Relaxed surfaces of Hf4N3 (R3m)

Miller indices refer to the conventional cell with roughly a = 3.2 Å, c = 31.6 Å. A slab's termination, or an adsorbate's site, needn't be the most stable one. Unless it was free, the lattice is the bulk crystal's, which may come from another functional.

A (10-17) slab (16 Hf and 12 N atoms, net moment 0.6 μB), relaxed in r2SCAN with the first 15 atoms held:
28
Lattice="3.1832 0 0 -1.5916 12.3645 0 0 0 23.5047" pbc="T T F"
N 1.592 9.291 6.415
N 1.592 0.401 7.06
Hf 1.592 11.169 7.22
N 1.592 3.5 7.312
Hf 0 1.93 7.379
Hf 0 8.452 7.398
Hf 0 5.056 7.575
N 0 10.41 8.604
Hf 1.592 0.163 9.466
N 0 1.852 9.514
Hf 1.592 3.444 9.62
N 0 4.969 9.767
Hf 1.592 6.63 9.831
Hf 1.592 9.81 10.046
N 1.592 11.844 10.959
Hf 0 1.588 11.811
N 1.592 3.296 11.911
Hf 0 4.887 11.93
N 1.592 6.413 12.147
Hf 0 8.113 12.18
Hf 0 11.2 12.415
N 1.592 0.894 13.275
Hf 1.592 3.106 14.095
N 0 4.714 14.232
Hf 1.592 6.347 14.245
Hf 1.592 9.434 14.462
Hf 0 0.395 14.635
N 0 7.853 14.569

A (10-17) slab (16 Hf and 12 N atoms, net moment 0.6 μB), relaxed in r2SCAN with the first 17 atoms held:
28
Lattice="3.1832 0 0 -1.5916 12.3645 0 0 0 23.5047" pbc="T T F"
Hf 0 0.396 6.362
N 0 7.857 6.438
Hf 1.592 9.436 6.57
N 0 4.709 6.76
Hf 1.592 6.352 6.758
Hf 1.592 3.102 6.909
N 1.592 0.909 7.722
Hf 0 11.244 8.604
Hf 0 8.064 8.819
N 1.592 6.403 8.884
Hf 0 4.878 9.031
N 1.592 3.286 9.137
Hf 0 1.597 9.184
N 1.592 11.844 10.046
Hf 1.592 9.81 10.959
N 0 4.969 11.238
Hf 1.592 6.63 11.174
Hf 1.592 3.454 11.353
Hf 1.592 0.177 11.504
N 0 1.848 11.505
N 0 10.415 12.428
Hf 0 5.064 13.424
Hf 0 1.937 13.622
Hf 0 8.459 13.619
N 1.592 3.507 13.673
Hf 1.592 11.177 13.782
N 1.592 0.417 13.936
N 1.592 9.302 14.599

A (10-17) slab with H added as an adsorbate (1 H, 32 Hf and 24 N atoms, net moment 1.7 μB), relaxed in r2SCAN with the first 30 atoms held:
57
Lattice="6.3664 0 0 -1.5916 12.3645 0 0 0 23.5047" pbc="T T F"
N 1.592 9.291 6.415
N 4.775 9.291 6.415
N 1.592 0.401 7.06
N 4.775 0.401 7.06
Hf 1.592 11.169 7.22
Hf 4.775 11.169 7.22
N 1.592 3.5 7.312
N 4.775 3.5 7.312
Hf 0 1.93 7.379
Hf 3.183 1.93 7.379
Hf 0 8.452 7.398
Hf 3.183 8.452 7.398
Hf 0 5.056 7.575
Hf 3.183 5.056 7.575
N 0 10.41 8.604
N 3.183 10.41 8.604
Hf 1.592 0.163 9.466
Hf 4.775 0.163 9.466
N 0 1.852 9.514
N 3.183 1.852 9.514
Hf 1.592 3.444 9.62
Hf 4.775 3.444 9.62
N 0 4.969 9.767
N 3.183 4.969 9.767
Hf 1.592 6.63 9.831
Hf 4.775 6.63 9.831
Hf 1.592 9.81 10.046
Hf 4.775 9.81 10.046
N 1.592 11.844 10.959
N 4.775 11.844 10.959
Hf 0.001 1.583 11.796
Hf 3.183 1.582 11.795
N 1.591 3.296 11.91
N 4.775 3.305 11.927
Hf -0.002 4.895 11.927
Hf 3.185 4.895 11.928
N 1.592 6.418 12.152
N 4.775 6.418 12.152
Hf 0 8.114 12.186
Hf 3.183 8.114 12.187
Hf 0 11.19 12.418
Hf 3.183 11.187 12.429
N 4.774 0.883 13.228
N 1.592 0.891 13.27
Hf 1.593 3.114 14.072
Hf 4.776 3.082 14.097
N -0.002 4.712 14.236
N 3.186 4.712 14.236
Hf 1.592 6.353 14.248
Hf 4.775 6.349 14.251
Hf 1.592 9.44 14.477
Hf 4.774 9.44 14.477
Hf -0.005 0.403 14.626
Hf 3.187 0.403 14.626
N 0 7.853 14.577
N 3.183 7.852 14.575
H 4.773 1.497 15.581

A (10-17) slab with H added as an adsorbate (1 H, 32 Hf and 24 N atoms, net moment 0.4 μB), relaxed in r2SCAN with the first 34 atoms held:
57
Lattice="6.3664 0 0 -1.5916 12.3645 0 0 0 23.5047" pbc="T T F"
Hf 0 0.396 6.362
Hf 3.183 0.396 6.362
N 0 7.857 6.438
N 3.183 7.857 6.438
Hf 1.592 9.436 6.57
Hf 4.775 9.436 6.57
N 0 4.709 6.76
N 3.183 4.709 6.76
Hf 1.592 6.352 6.758
Hf 4.775 6.352 6.758
Hf 1.592 3.102 6.909
Hf 4.775 3.102 6.909
N 1.592 0.909 7.722
N 4.775 0.909 7.722
Hf 0 11.244 8.604
Hf 3.183 11.244 8.604
Hf 0 8.064 8.819
Hf 3.183 8.064 8.819
N 1.592 6.403 8.884
N 4.775 6.403 8.884
Hf 0 4.878 9.031
Hf 3.183 4.878 9.031
N 1.592 3.286 9.137
N 4.775 3.286 9.137
Hf 0 1.597 9.184
Hf 3.183 1.597 9.184
N 1.592 11.844 10.046
N 4.775 11.844 10.046
Hf 1.592 9.81 10.959
Hf 4.775 9.81 10.959
N 0 4.969 11.238
N 3.183 4.969 11.238
Hf 1.592 6.63 11.174
Hf 4.775 6.63 11.174
Hf 1.591 3.46 11.347
Hf 4.776 3.459 11.347
Hf 1.592 0.185 11.498
Hf 4.774 0.18 11.501
N -0.001 1.864 11.516
N 3.184 1.855 11.509
N -0.001 10.433 12.409
N 3.183 10.414 12.422
Hf 3.183 5.061 13.413
Hf -0.001 5.148 13.465
Hf -0.001 1.945 13.629
Hf 3.184 1.934 13.62
Hf 3.184 8.461 13.606
N 1.585 3.515 13.652
N 4.781 3.515 13.652
Hf 0.001 8.386 13.698
Hf 1.584 11.171 13.773
Hf 4.783 11.172 13.773
N 1.592 0.421 13.932
N 4.775 0.417 13.927
N 1.602 9.3 14.596
N 4.766 9.301 14.597
H 0.001 6.624 14.737

A (10-17) slab with H added as an adsorbate (1 H, 32 Hf and 24 N atoms, net moment 1.4 μB), relaxed in r2SCAN with the first 30 atoms held:
57
Lattice="6.3664 0 0 -1.5916 12.3645 0 0 0 23.5047" pbc="T T F"
N 1.592 9.291 6.415
N 4.775 9.291 6.415
N 1.592 0.401 7.06
N 4.775 0.401 7.06
Hf 1.592 11.169 7.22
Hf 4.775 11.169 7.22
N 1.592 3.5 7.312
N 4.775 3.5 7.312
Hf 0 1.93 7.379
Hf 3.183 1.93 7.379
Hf 0 8.452 7.398
Hf 3.183 8.452 7.398
Hf 0 5.056 7.575
Hf 3.183 5.056 7.575
N 0 10.41 8.604
N 3.183 10.41 8.604
Hf 1.592 0.163 9.466
Hf 4.775 0.163 9.466
N 0 1.852 9.514
N 3.183 1.852 9.514
Hf 1.592 3.444 9.62
Hf 4.775 3.444 9.62
N 0 4.969 9.767
N 3.183 4.969 9.767
Hf 1.592 6.63 9.831
Hf 4.775 6.63 9.831
Hf 1.592 9.81 10.046
Hf 4.775 9.81 10.046
N 1.592 11.844 10.959
N 4.775 11.844 10.959
Hf 0 1.586 11.807
Hf 3.183 1.594 11.814
N 1.592 3.289 11.91
N 4.774 3.288 11.91
Hf 0 4.882 11.931
Hf 3.183 4.887 11.926
N 1.589 6.408 12.148
N 4.777 6.409 12.148
Hf 0.002 8.107 12.173
Hf 3.181 8.106 12.173
Hf -0.003 11.196 12.412
Hf 3.186 11.195 12.412
N 1.58 0.9 13.305
N 4.787 0.9 13.305
Hf 1.598 3.103 14.094
Hf 4.768 3.103 14.095
N -0.001 4.728 14.224
N 3.183 4.703 14.226
Hf 1.591 6.347 14.243
Hf 4.775 6.343 14.241
Hf 1.593 9.429 14.463
Hf 4.774 9.416 14.454
Hf 0 0.296 14.642
Hf 3.184 0.366 14.635
N 0.002 7.846 14.563
N 3.18 7.845 14.57
H 0 2.245 15.157
